Relaxed structures from a DFT study of the intrinsic stacking fault on (111) in a random zinc-blende Ga0.5Al0.5P alloy

They can include metastable forms and reference structures, such as a clean host or a free molecule. Learned potentials proposed many of the starting structures, and made any amorphous part.

The alloy (36 Al, 36 Ga and 72 P atoms), relaxed in r2SCAN:
144
Lattice="11.5957 -6.6948 0 0 13.3896 0 -1.9326 1.1158 18.9635" pbc="T T T"
Ga 7.731 -4.46 0.406
Al 1.937 -1.109 0.405
Ga 5.806 -1.117 0.412
Ga 9.661 -1.12 0.411
Ga 0 2.239 0.404
Ga 3.868 2.231 0.41
Al 7.725 2.226 0.4
Ga 1.927 5.573 0.411
Al 5.795 5.577 0.401
Al 9.66 5.586 0.402
Al -0.002 8.923 0.403
Al 3.866 8.927 0.402
P 1.937 -1.112 2.782
P 5.803 -1.118 2.786
P 9.658 -1.113 2.784
P 0 2.235 2.778
P 3.87 2.232 2.784
P 7.724 2.227 2.779
P 1.93 5.582 2.784
P 5.801 5.572 2.78
P 9.657 5.581 2.78
P -0.002 8.927 2.78
P 3.871 8.928 2.779
P 7.727 8.925 2.781
Ga 5.8 -3.347 3.574
Al 9.661 -3.348 3.567
Al -0.003 0.002 3.564
Ga 3.874 0.002 3.573
Ga 7.728 0.003 3.576
Al 1.933 3.349 3.567
Ga 5.799 3.343 3.578
Al 9.655 3.345 3.567
Ga -0.006 6.696 3.573
Al 3.871 6.695 3.566
Ga 7.725 6.695 3.576
Al 1.936 10.043 3.567
P 9.663 -3.351 5.936
P -0.002 0.003 5.933
P 3.868 0.001 5.939
P 7.729 -0.001 5.939
P 5.798 3.349 5.94
P 9.66 3.348 5.936
P 1.935 3.351 5.936
P -0.004 6.695 5.939
P 3.866 6.692 5.934
P 7.73 6.694 5.94
P 1.93 10.043 5.936
P 5.799 10.04 5.939
Al 7.733 -2.235 6.728
Al 1.932 1.119 6.725
Ga 5.8 1.12 6.722
Ga 9.658 1.118 6.724
Al -0.001 4.463 6.726
Ga 3.869 4.464 6.727
Ga 7.73 4.463 6.724
Al 1.934 7.81 6.726
Ga 5.797 7.806 6.724
Ga 9.661 7.806 6.729
Al -0.004 11.162 6.727
Al 3.865 11.156 6.724
P 9.665 -5.58 9.094
P 3.866 -2.231 9.093
P 7.733 -2.231 9.095
P 1.933 1.115 9.093
P 5.797 1.117 9.091
P 9.666 1.114 9.091
P 0.001 4.463 9.094
P 3.865 4.462 9.093
P 7.733 4.464 9.089
P 1.932 7.808 9.094
P 5.8 7.812 9.09
P 0.001 11.158 9.095
Al 7.732 -4.463 9.882
Ga 1.932 -1.115 9.883
Al 5.799 -1.114 9.884
Ga 9.667 -1.115 9.883
Ga 0.001 2.232 9.881
Al 3.863 2.231 9.883
Al 7.732 2.23 9.877
Ga 1.933 5.576 9.882
Al 5.799 5.58 9.877
Ga 9.665 5.58 9.88
Al 0.001 8.926 9.885
Ga 3.865 8.925 9.877
P 1.935 -1.113 12.248
P 9.658 -1.112 12.249
P -0.001 2.235 12.248
P 7.727 2.232 12.248
P 1.933 5.577 12.248
P 5.799 5.574 12.246
P 9.662 5.58 12.246
P 3.866 8.925 12.246
P 5.798 -1.112 12.251
P 3.866 2.232 12.251
P -0.003 8.928 12.251
P 7.73 8.924 12.25
Al 5.797 -3.347 13.038
Al 9.662 -3.344 13.037
Al 0.002 0.002 13.032
Ga 3.868 0.003 13.04
Ga 7.727 0.004 13.04
Ga 1.934 3.348 13.037
Ga 5.797 3.344 13.042
Ga 9.656 3.349 13.034
Al -0.003 6.693 13.036
Al 3.869 6.691 13.035
Ga 7.729 6.689 13.036
Al 1.935 10.044 13.035
P 5.8 -3.348 15.406
P 9.664 -3.343 15.405
P 0.001 0.004 15.401
P 3.867 -0.001 15.405
P 7.73 -0.002 15.405
P 1.932 3.347 15.403
P 5.796 3.342 15.404
P 9.662 3.346 15.402
P 0.001 6.692 15.405
P 3.867 6.694 15.402
P 7.73 6.696 15.402
P 1.94 10.042 15.404
Al 9.662 -5.573 16.198
Ga 3.874 -2.229 16.201
Ga 7.728 -2.23 16.201
Al 1.937 1.117 16.201
Ga 5.797 1.109 16.195
Al 9.663 1.111 16.198
Ga 0.002 4.463 16.202
Ga 3.863 4.461 16.193
Al 7.727 4.463 16.194
Al 1.935 7.808 16.201
Ga 5.797 7.812 16.197
Al 0.003 11.159 16.194
P 9.664 -5.573 18.573
P 3.869 -2.229 18.575
P 7.73 -2.23 18.575
P 1.941 1.117 18.577
P 5.8 1.109 18.572
P 9.66 1.109 18.575
P 0.003 4.461 18.576
P 3.862 4.46 18.569
P 7.727 4.464 18.571
P 1.927 7.808 18.575
P 5.794 7.815 18.572
P -0.001 11.161 18.571

The alloy (36 Al, 36 Ga and 72 P atoms), relaxed in r2SCAN:
144
Lattice="11.5957 -6.6948 0 0 13.3896 0 0 -2.2316 18.9638" pbc="T T T"
Ga 7.737 -4.463 0.408
Ga 1.933 -1.108 0.409
Ga 5.802 -1.117 0.41
Al 9.658 -1.12 0.401
Ga 0 2.229 0.41
Ga 3.862 2.228 0.408
Al 7.727 2.229 0.4
Al 11.592 2.239 0.403
Al 1.931 5.575 0.402
Al 5.799 5.578 0.401
Ga 9.662 5.585 0.413
Al 3.868 8.933 0.403
P 7.735 -4.466 2.783
P 11.591 -4.46 2.784
P 1.932 -1.113 2.781
P 5.803 -1.116 2.783
P 9.657 -1.12 2.779
P 3.864 2.235 2.782
P 7.732 2.224 2.779
P 11.591 2.232 2.78
P 1.931 5.578 2.779
P 5.804 5.579 2.778
P 9.659 5.578 2.785
P 3.87 8.93 2.78
Al 11.594 -6.695 3.568
Ga 5.807 -3.346 3.573
Ga 9.66 -3.345 3.575
Al 3.867 0.002 3.566
Ga 7.732 -0.004 3.578
Al 11.589 -0.003 3.567
Ga 1.928 3.348 3.573
Al 5.804 3.347 3.567
Ga 9.658 3.347 3.576
Al 3.869 6.695 3.565
Ga 7.732 6.695 3.575
Al 1.931 10.044 3.565
P 5.801 -3.347 5.938
P 9.662 -3.349 5.937
P 0 -0.004 5.937
P 3.868 0.003 5.936
P 7.731 0.001 5.94
P 11.593 0 5.935
P 1.93 3.347 5.939
P 5.799 3.344 5.934
P 9.662 3.345 5.94
P 3.863 6.695 5.935
P 7.732 6.692 5.94
P 1.931 10.043 5.933
Al 9.665 -5.582 6.728
Al 3.865 -2.229 6.725
Ga 7.733 -2.228 6.721
Ga 11.591 -2.23 6.723
Al 1.932 1.115 6.726
Ga 5.802 1.116 6.728
Ga 9.663 1.114 6.724
Al 3.867 4.462 6.726
Ga 7.73 4.458 6.724
Ga 11.594 4.458 6.729
Al 1.929 7.813 6.728
Al 5.798 7.808 6.724
P 9.664 -5.577 9.095
P 3.865 -2.231 9.093
P 7.728 -2.228 9.091
P 1.933 1.117 9.094
P 5.797 1.116 9.094
P 9.665 1.119 9.089
P 0.002 4.463 9.091
P 3.864 4.463 9.094
P 7.732 4.467 9.091
P 1.932 7.812 9.095
P 5.798 7.812 9.093
P 0 11.159 9.094
Al 7.73 -4.46 9.884
Ga 1.934 -1.115 9.881
Al 5.795 -1.115 9.882
Al 9.664 -1.116 9.876
Ga 0.003 2.233 9.882
Ga 3.865 2.23 9.882
Al 7.731 2.234 9.878
Al 1.933 5.58 9.884
Ga 5.797 5.579 9.877
Al 9.664 5.581 9.883
Ga 0.001 8.929 9.88
Ga 3.864 8.928 9.883
P 11.591 -4.462 12.248
P 1.933 -1.115 12.248
P 9.66 -1.117 12.247
P 3.867 2.228 12.248
P 7.733 2.226 12.246
P 5.799 5.575 12.246
P -0.001 8.926 12.246
P 3.869 8.927 12.248
P 7.731 -4.462 12.251
P 5.8 -1.117 12.251
P 1.93 5.579 12.251
P 9.664 5.575 12.251
Ga 5.801 -3.345 13.04
Ga 9.66 -3.345 13.039
Al -0.001 0.002 13.037
Ga 3.868 -0.001 13.036
Ga 7.731 -0.004 13.041
Ga 11.589 0.001 13.034
Al 1.93 3.344 13.036
Al 5.803 3.342 13.036
Ga 9.662 3.341 13.038
Al 3.868 6.695 13.035
Al 7.73 6.694 13.039
Al 1.935 10.043 13.033
P 5.798 -3.348 15.405
P 9.661 -3.35 15.403
P 0 0.003 15.405
P 3.865 0 15.403
P 7.729 -0.003 15.404
P 11.594 0.001 15.401
P 1.934 3.344 15.404
P 5.801 3.347 15.403
P 9.662 3.35 15.404
P 3.871 6.697 15.404
P 7.731 6.694 15.406
P 1.932 10.047 15.402
Ga 9.661 -5.58 16.2
Al 3.867 -2.231 16.2
Ga 7.728 -2.236 16.191
Al 11.595 -2.233 16.195
Ga 1.934 1.112 16.201
Ga 5.796 1.114 16.194
Al 9.66 1.118 16.197
Al 3.868 4.462 16.199
Ga 7.732 4.465 16.201
Al 11.593 4.468 16.2
Al 1.935 7.814 16.196
Ga 5.807 7.813 16.202
P 9.666 -5.584 18.574
P 3.868 -2.234 18.576
P 7.728 -2.235 18.568
P 11.592 -2.23 18.571
P 1.931 1.109 18.576
P 5.793 1.112 18.57
P 9.658 1.123 18.573
P 3.865 4.466 18.573
P 7.733 4.465 18.575
P 11.594 4.464 18.577
P 1.933 7.818 18.573
P 5.805 7.813 18.577

The alloy (36 Al, 36 Ga and 72 P atoms), relaxed in r2SCAN:
144
Lattice="11.5957 -6.6948 0 0 13.3896 0 1.9326 1.1158 18.9637" pbc="T T T"
Ga 11.596 -4.457 0.409
Al 5.802 -1.111 0.402
Ga 9.667 -1.117 0.411
Ga 3.866 2.239 0.405
Ga 7.73 2.228 0.408
Al 11.59 2.226 0.405
Ga 1.931 5.574 0.414
Ga 5.795 5.574 0.407
Al 9.66 5.577 0.404
Al 3.864 8.923 0.401
Al 7.732 8.927 0.399
Al 1.93 12.281 0.403
P 11.593 -4.463 2.782
P 5.803 -1.112 2.78
P 9.667 -1.118 2.785
P 3.865 2.235 2.778
P 7.734 2.231 2.782
P 11.59 2.228 2.782
P 1.928 5.581 2.787
P 5.797 5.582 2.781
P 9.665 5.573 2.782
P 3.865 8.927 2.778
P 7.736 8.928 2.777
P 1.928 12.275 2.78
Ga 9.665 -3.347 3.573
Al 3.864 0.002 3.563
Ga 7.739 0.002 3.573
Ga 11.593 0.003 3.576
Al 1.931 3.346 3.569
Al 5.799 3.349 3.566
Ga 9.664 3.344 3.578
Ga 3.861 6.696 3.572
Al 7.736 6.695 3.567
Ga 11.591 6.696 3.576
Al 1.927 10.04 3.568
Al 5.802 10.042 3.566
P 9.665 -3.35 5.939
P 3.865 0.002 5.932
P 7.734 0.001 5.939
P 11.596 -0.001 5.938
P 1.934 3.344 5.937
P 9.664 3.349 5.941
P 5.801 3.351 5.936
P 3.863 6.696 5.938
P 7.731 6.693 5.935
P 11.596 6.694 5.94
P 1.931 10.043 5.936
P 5.797 10.043 5.935
Al 7.731 -2.234 6.724
Al 11.598 -2.235 6.727
Ga 1.931 1.111 6.729
Al 5.797 1.119 6.725
Ga 9.666 1.12 6.722
Al 3.865 4.463 6.726
Ga 7.734 4.464 6.728
Ga 11.596 4.462 6.723
Ga 1.928 7.813 6.724
Al 5.8 7.81 6.727
Ga 9.663 7.806 6.724
Al 3.862 11.162 6.727
P 7.729 -2.232 9.092
P 11.596 -2.231 9.095
P 1.932 1.115 9.094
P 5.796 1.115 9.093
P 9.66 1.117 9.091
P 3.864 4.463 9.094
P 7.729 4.462 9.094
P 11.596 4.464 9.089
P 1.933 7.808 9.091
P 5.795 7.808 9.094
P 9.663 7.812 9.09
P 3.864 11.158 9.094
Al 11.596 -4.463 9.882
Ga 5.796 -1.116 9.883
Al 9.662 -1.114 9.883
Ga 3.865 2.232 9.881
Al 7.726 2.231 9.882
Al 11.596 2.23 9.877
Ga 1.934 5.579 9.883
Ga 5.797 5.576 9.882
Al 9.663 5.58 9.878
Al 3.864 8.926 9.885
Ga 7.729 8.925 9.877
Ga 1.933 12.275 9.88
P 11.598 -4.466 12.25
P 5.802 -1.114 12.248
P 3.867 2.235 12.248
P 11.594 2.232 12.248
P 1.929 5.582 12.249
P 5.8 5.578 12.248
P 9.666 5.575 12.247
P 7.733 8.924 12.246
P 1.933 12.275 12.246
P 9.665 -1.112 12.25
P 7.733 2.233 12.251
P 3.863 8.928 12.251
Al 9.664 -3.347 13.037
Al 3.868 0.002 13.031
Ga 7.734 0.004 13.039
Ga 11.593 0.005 13.04
Ga 5.801 3.348 13.037
Ga 9.663 3.345 13.042
Al 1.933 3.351 13.037
Al 3.864 6.693 13.037
Al 7.736 6.69 13.036
Ga 11.596 6.69 13.037
Ga 1.926 10.044 13.034
Al 5.801 10.044 13.034
P 9.665 -3.349 15.404
P 3.864 0.003 15.4
P 7.732 0 15.404
P 11.594 -0.001 15.405
P 5.797 3.349 15.404
P 9.66 3.344 15.405
P 1.933 3.352 15.405
P 3.866 6.692 15.405
P 7.731 6.692 15.404
P 11.594 6.696 15.403
P 1.93 10.041 15.402
P 5.802 10.04 15.403
Ga 7.737 -2.231 16.195
Ga 11.595 -2.229 16.2
Al 1.93 1.122 16.199
Al 5.799 1.118 16.198
Ga 9.664 1.114 16.196
Ga 3.866 4.463 16.202
Ga 7.73 4.461 16.197
Al 11.591 4.462 16.196
Al 1.932 7.806 16.199
Al 5.8 7.806 16.203
Ga 9.661 7.809 16.198
Al 3.866 11.158 16.195
P 7.731 -2.229 18.57
P 11.599 -2.228 18.574
P 1.928 1.122 18.574
P 5.8 1.122 18.573
P 9.67 1.116 18.573
P 3.866 4.464 18.577
P 7.732 4.461 18.573
P 11.591 4.461 18.572
P 1.934 7.805 18.576
P 5.795 7.803 18.578
P 9.659 7.807 18.572
P 3.861 11.159 18.571

The alloy (36 Al, 36 Ga and 72 P atoms), relaxed in r2SCAN:
144
Lattice="11.5957 -6.6948 0 0 13.3896 0 0 -2.2316 18.963" pbc="T T T"
Ga 9.662 -5.572 0.392
Al 3.868 -2.227 0.393
Ga 7.731 -2.229 0.391
Ga 1.931 1.123 0.392
Ga 5.798 1.115 0.388
Al 9.659 1.113 0.395
Ga -0.001 4.457 0.392
Ga 3.863 4.456 0.39
Al 7.733 4.465 0.392
Al 11.593 4.466 0.395
Al 1.932 7.806 0.392
Al 5.805 7.813 0.391
P 9.659 -5.573 2.767
P 3.87 -2.234 2.768
P 7.733 -2.228 2.768
P 11.592 -2.235 2.767
P 1.933 1.117 2.766
P 5.804 1.114 2.764
P 9.657 1.116 2.772
P 3.865 4.459 2.766
P 7.733 4.469 2.769
P 11.591 4.462 2.77
P 1.93 7.808 2.768
P 5.804 7.812 2.768
Al 11.592 -6.693 3.558
Ga 5.808 -3.346 3.567
Ga 9.66 -3.345 3.563
Al 3.872 0.002 3.557
Ga 7.73 -0.002 3.569
Al 11.59 -0.003 3.563
Ga 1.928 3.347 3.562
Al 5.803 3.344 3.558
Ga 9.658 3.347 3.573
Al 3.867 6.693 3.558
Ga 7.735 6.699 3.568
Al 1.931 10.042 3.56
P 5.803 -3.346 5.94
P 9.662 -3.347 5.936
P 0 -0.005 5.936
P 3.871 0.006 5.936
P 7.73 0.002 5.942
P 11.59 -0.002 5.94
P 1.927 3.349 5.938
P 5.802 3.342 5.936
P 9.663 3.344 5.945
P 3.863 6.694 5.936
P 7.733 6.69 5.941
P 1.929 10.043 5.936
Al 9.666 -5.581 6.725
Al 3.865 -2.228 6.722
Ga 7.734 -2.227 6.727
Ga 11.589 -2.231 6.73
Al 1.932 1.115 6.723
Ga 5.803 1.116 6.735
Ga 9.661 1.114 6.731
Al 3.867 4.46 6.724
Ga 7.731 4.458 6.73
Ga 11.593 4.459 6.735
Al 1.928 7.812 6.727
Al 5.799 7.807 6.722
P 9.665 -5.578 9.094
P 3.864 -2.233 9.091
P 7.728 -2.23 9.094
P 1.933 1.116 9.092
P 5.797 1.115 9.099
P 9.665 1.116 9.095
P 0.002 4.461 9.095
P 3.864 4.461 9.093
P 7.731 4.465 9.095
P 1.933 7.81 9.095
P 5.797 7.81 9.092
P 0.001 11.158 9.098
Al 7.73 -4.462 9.883
Ga 1.935 -1.114 9.882
Al 5.793 -1.117 9.884
Al 9.664 -1.118 9.881
Ga 0.003 2.231 9.884
Ga 3.863 2.23 9.883
Al 7.731 2.233 9.882
Al 1.934 5.579 9.886
Ga 5.795 5.578 9.879
Al 9.664 5.58 9.884
Ga 0.002 8.927 9.883
Ga 3.864 8.927 9.883
P 11.591 -4.459 12.249
P 1.933 -1.111 12.248
P 3.867 2.232 12.249
P 5.799 5.578 12.248
P 0 8.928 12.249
P 3.868 8.929 12.249
P 7.73 -4.459 12.251
P 5.799 -1.114 12.252
P 9.66 -1.115 12.251
P 7.733 2.228 12.25
P 1.931 5.581 12.252
P 9.664 5.578 12.252
Ga 5.8 -3.343 13.041
Ga 9.659 -3.344 13.042
Al -0.001 0.005 13.038
Ga 3.867 0.002 13.037
Ga 7.729 -0.003 13.045
Ga 11.589 0.002 13.036
Al 1.93 3.346 13.037
Al 5.803 3.344 13.038
Ga 9.663 3.343 13.039
Al 3.868 6.698 13.037
Al 7.731 6.696 13.039
Al 1.935 10.046 13.034
P 9.66 -3.35 15.407
P 5.797 -3.349 15.405
P -0.001 0.004 15.407
P 3.864 0.002 15.404
P 7.727 -0.005 15.408
P 1.934 3.344 15.405
P 5.8 3.345 15.406
P 9.663 3.347 15.405
P -0.001 6.693 15.403
P 3.871 6.694 15.407
P 7.732 6.692 15.407
P 1.932 10.045 15.403
Ga 9.66 -5.578 16.197
Al 3.866 -2.228 16.194
Ga 7.727 -2.237 16.191
Al 11.594 -2.237 16.193
Ga 1.933 1.115 16.196
Ga 5.796 1.113 16.193
Al 9.66 1.114 16.191
Al 3.869 4.459 16.197
Ga 7.732 4.463 16.194
Al 11.594 4.469 16.195
Al 1.935 7.811 16.191
Ga 5.806 7.812 16.195
P 9.662 -5.576 18.561
P 3.863 -2.227 18.56
P 7.728 -2.233 18.558
P 11.592 -2.235 18.561
P 1.932 1.117 18.561
P 5.798 1.115 18.559
P 9.662 1.114 18.56
P 3.869 4.461 18.563
P 7.734 4.464 18.56
P 1.933 7.812 18.56
P 5.8 7.814 18.561
P -0.001 11.163 18.562

The alloy (36 Al, 36 Ga and 72 P atoms), relaxed in r2SCAN:
144
Lattice="11.5957 -6.6948 0 0 13.3896 0 1.9326 1.1158 18.9631" pbc="T T T"
Ga 7.733 -2.229 0.389
Ga 11.593 -2.235 0.392
Ga 1.929 1.12 0.391
Ga 5.797 1.115 0.388
Al 9.66 1.112 0.395
Ga 3.863 4.458 0.389
Al 7.732 4.462 0.391
Al 11.593 4.466 0.397
Al 1.931 7.804 0.396
Al 5.802 7.81 0.391
Ga 9.666 7.817 0.392
Al 3.866 11.161 0.391
P 7.734 -2.231 2.765
P 11.592 -2.228 2.767
P 1.929 1.116 2.766
P 5.801 1.114 2.764
P 9.664 1.118 2.772
P 3.866 4.461 2.765
P 7.737 4.461 2.767
P 11.591 4.464 2.773
P 1.928 7.806 2.772
P 5.798 7.807 2.767
P 9.664 7.816 2.768
P 3.864 11.155 2.766
Ga 9.665 -3.344 3.561
Al 3.864 -0.001 3.555
Ga 7.736 0 3.564
Ga 11.591 -0.001 3.569
Al 1.929 3.348 3.558
Al 5.804 3.348 3.558
Ga 9.664 3.345 3.575
Ga 3.86 6.692 3.565
Al 7.735 6.692 3.561
Ga 11.592 6.698 3.566
Al 1.928 10.04 3.565
Al 5.799 10.041 3.559
P 9.665 -3.352 5.937
P 3.862 0.002 5.933
P 7.734 0.001 5.938
P 11.594 0 5.94
P 1.933 3.342 5.936
P 9.664 3.35 5.946
P 5.804 3.353 5.936
P 3.861 6.695 5.94
P 7.737 6.691 5.937
P 11.596 6.693 5.941
P 1.928 10.042 5.941
P 5.796 10.043 5.937
Al 7.732 -2.234 6.723
Al 11.598 -2.235 6.725
Ga 1.93 1.112 6.734
Al 5.797 1.119 6.722
Ga 9.665 1.12 6.726
Al 3.865 4.462 6.723
Ga 7.736 4.464 6.735
Ga 11.595 4.464 6.731
Ga 1.927 7.811 6.73
Al 5.801 7.809 6.724
Ga 9.665 7.807 6.73
Al 3.861 11.161 6.727
P 7.731 -2.231 9.092
P 11.597 -2.231 9.094
P 1.934 1.116 9.098
P 5.797 1.115 9.091
P 9.661 1.118 9.094
P 3.866 4.464 9.092
P 7.73 4.463 9.099
P 11.598 4.465 9.095
P 1.935 7.809 9.095
P 5.797 7.809 9.093
P 9.665 7.813 9.095
P 3.866 11.159 9.095
Al 11.597 -4.462 9.884
Ga 5.798 -1.114 9.884
Al 9.663 -1.114 9.884
Ga 3.867 2.233 9.882
Al 7.726 2.231 9.884
Al 11.596 2.231 9.88
Ga 1.935 5.579 9.883
Ga 5.796 5.578 9.883
Al 9.664 5.581 9.882
Al 3.867 8.927 9.886
Ga 7.729 8.926 9.879
Ga 1.935 12.275 9.884
P 5.8 -1.115 12.249
P 3.864 2.234 12.248
P 1.927 5.581 12.249
P 5.798 5.578 12.249
P 7.73 8.923 12.248
P 1.932 12.273 12.249
P 11.596 -4.467 12.252
P 9.662 -1.113 12.251
P 7.73 2.232 12.252
P 11.591 2.23 12.25
P 9.665 5.573 12.25
P 3.862 8.927 12.252
Al 9.663 -3.347 13.038
Al 3.867 0.002 13.034
Ga 7.732 0.003 13.041
Ga 11.591 0.003 13.042
Ga 5.799 3.348 13.037
Ga 9.661 3.343 13.045
Al 1.931 3.351 13.038
Al 3.862 6.692 13.037
Al 7.734 6.69 13.038
Ga 11.595 6.689 13.039
Ga 1.925 10.042 13.035
Al 5.8 10.043 13.037
P 9.665 -3.348 15.406
P 3.866 0.004 15.404
P 7.731 0 15.406
P 11.594 -0.001 15.407
P 9.661 3.344 15.408
P 1.933 3.353 15.407
P 5.798 3.351 15.403
P 3.867 6.693 15.405
P 7.734 6.694 15.407
P 11.596 6.697 15.405
P 1.933 10.042 15.403
P 5.805 10.043 15.406
Ga 7.739 -2.229 16.195
Ga 11.593 -2.23 16.196
Al 1.931 1.123 16.195
Al 5.799 1.121 16.194
Ga 9.66 1.112 16.191
Ga 3.867 4.464 16.197
Ga 7.729 4.462 16.192
Al 11.594 4.463 16.191
Al 1.932 7.807 16.193
Al 5.802 7.808 16.197
Ga 9.665 7.812 16.195
Al 3.868 11.159 16.192
P 7.733 -2.23 18.56
P 11.595 -2.23 18.561
P 1.931 1.118 18.562
P 5.796 1.12 18.56
P 9.661 1.115 18.559
P 3.863 4.463 18.561
P 7.729 4.462 18.558
P 11.595 4.46 18.56
P 1.929 7.807 18.561
P 5.799 7.808 18.563
P 9.667 7.811 18.56
P 3.863 11.157 18.561

The alloy (36 Al, 36 Ga and 72 P atoms), relaxed in r2SCAN:
144
Lattice="11.5957 -6.6948 0 0 13.3896 0 -1.9326 1.1158 18.9631" pbc="T T T"
Ga 9.662 -5.575 0.389
Al 3.87 -2.227 0.394
Ga 7.729 -2.229 0.39
Ga 1.934 1.12 0.392
Ga 5.797 1.116 0.392
Al 9.66 1.109 0.394
Ga 0 4.46 0.389
Ga 3.867 4.455 0.389
Al 7.729 4.463 0.393
Al 1.933 7.805 0.395
Al 5.805 7.812 0.392
Al 0 11.159 0.393
P 3.87 -2.231 2.77
P 7.727 -2.226 2.766
P 1.936 1.115 2.766
P 5.8 1.119 2.769
P 9.658 1.111 2.77
P 0 4.462 2.764
P 3.872 4.46 2.765
P 7.726 4.465 2.771
P 1.932 7.806 2.77
P 5.803 7.816 2.769
P 9.659 7.811 2.765
P -0.002 11.154 2.768
Ga 5.803 -3.344 3.568
Al 9.659 -3.346 3.557
Ga 3.873 0.003 3.563
Ga 7.725 0.001 3.566
Al 1.939 3.348 3.557
Ga 5.798 3.346 3.568
Al 9.657 3.344 3.565
Ga -0.006 6.691 3.567
Al 3.872 6.692 3.559
Ga 7.729 6.697 3.57
Al 1.934 10.041 3.561
Al -0.002 13.389 3.555
P 9.663 -3.353 5.935
P -0.004 0.002 5.933
P 3.869 0.003 5.938
P 7.727 0 5.939
P 5.798 3.35 5.942
P 9.658 3.346 5.941
P 1.939 3.353 5.936
P -0.006 6.695 5.941
P 3.87 6.69 5.936
P 7.731 6.692 5.943
P 1.93 10.043 5.938
P 5.8 10.038 5.941
Al 7.733 -2.235 6.726
Al 1.932 1.12 6.722
Ga 5.8 1.121 6.726
Ga 9.656 1.116 6.73
Al -0.001 4.461 6.723
Ga 3.871 4.464 6.735
Ga 7.729 4.462 6.731
Al 1.935 7.808 6.724
Ga 5.799 7.805 6.73
Ga 9.661 7.807 6.735
Al -0.005 11.161 6.727
Al 3.866 11.156 6.722
P 9.664 -5.578 9.098
P 3.864 -2.231 9.092
P 7.732 -2.23 9.094
P 1.931 1.116 9.091
P 5.795 1.118 9.094
P 9.664 1.114 9.095
P 0 4.463 9.092
P 3.864 4.463 9.099
P 7.732 4.465 9.095
P 1.931 7.809 9.093
P 5.798 7.813 9.095
P -0.001 11.159 9.095
Al 7.731 -4.461 9.884
Ga 1.932 -1.114 9.883
Al 5.797 -1.114 9.884
Ga 9.665 -1.116 9.884
Ga 0.002 2.233 9.882
Al 3.86 2.231 9.884
Al 7.73 2.231 9.881
Ga 1.931 5.578 9.883
Al 5.798 5.581 9.882
Ga 9.665 5.581 9.883
Al 0.001 8.927 9.885
Ga 3.863 8.926 9.879
P 1.937 -1.115 12.249
P 9.659 -1.113 12.249
P 0.001 2.234 12.249
P 1.935 5.577 12.249
P 9.664 5.579 12.249
P 3.867 8.923 12.248
P 5.799 -1.113 12.251
P 3.867 2.232 12.252
P 7.728 2.231 12.251
P 5.801 5.573 12.25
P -0.001 8.927 12.252
P 7.733 8.923 12.252
Al 5.799 -3.347 13.038
Al 9.663 -3.344 13.037
Al 0.004 0.002 13.034
Ga 3.868 0.003 13.041
Ga 7.727 0.003 13.042
Ga 1.935 3.348 13.037
Ga 5.797 3.343 13.045
Ga 9.657 3.348 13.036
Al -0.002 6.692 13.037
Al 3.871 6.69 13.038
Ga 7.731 6.689 13.039
Al 1.936 10.043 13.037
P 5.798 -3.348 15.406
P 9.661 -3.341 15.406
P -0.001 0.005 15.404
P 3.863 0 15.406
P 7.726 -0.001 15.407
P 5.793 3.344 15.408
P 9.661 3.348 15.403
P 1.93 3.351 15.403
P 0 6.694 15.405
P 3.866 6.694 15.407
P 7.729 6.697 15.405
P 1.937 10.043 15.406
Al 9.66 -5.571 16.195
Ga 3.872 -2.229 16.195
Ga 7.726 -2.23 16.197
Al 1.933 1.121 16.195
Ga 5.793 1.112 16.191
Al 9.661 1.112 16.192
Ga 0 4.464 16.196
Ga 3.862 4.461 16.192
Al 7.726 4.463 16.191
Al 1.935 7.808 16.198
Ga 5.798 7.812 16.194
Al 0.002 11.16 16.191
P 9.663 -5.575 18.561
P 3.867 -2.23 18.56
P 7.73 -2.229 18.56
P 1.933 1.12 18.562
P 5.795 1.115 18.559
P 9.661 1.113 18.56
P 0 4.463 18.56
P 3.866 4.46 18.559
P 7.729 4.46 18.56
P 1.937 7.808 18.564
P 5.801 7.809 18.56
P 0.002 11.158 18.56
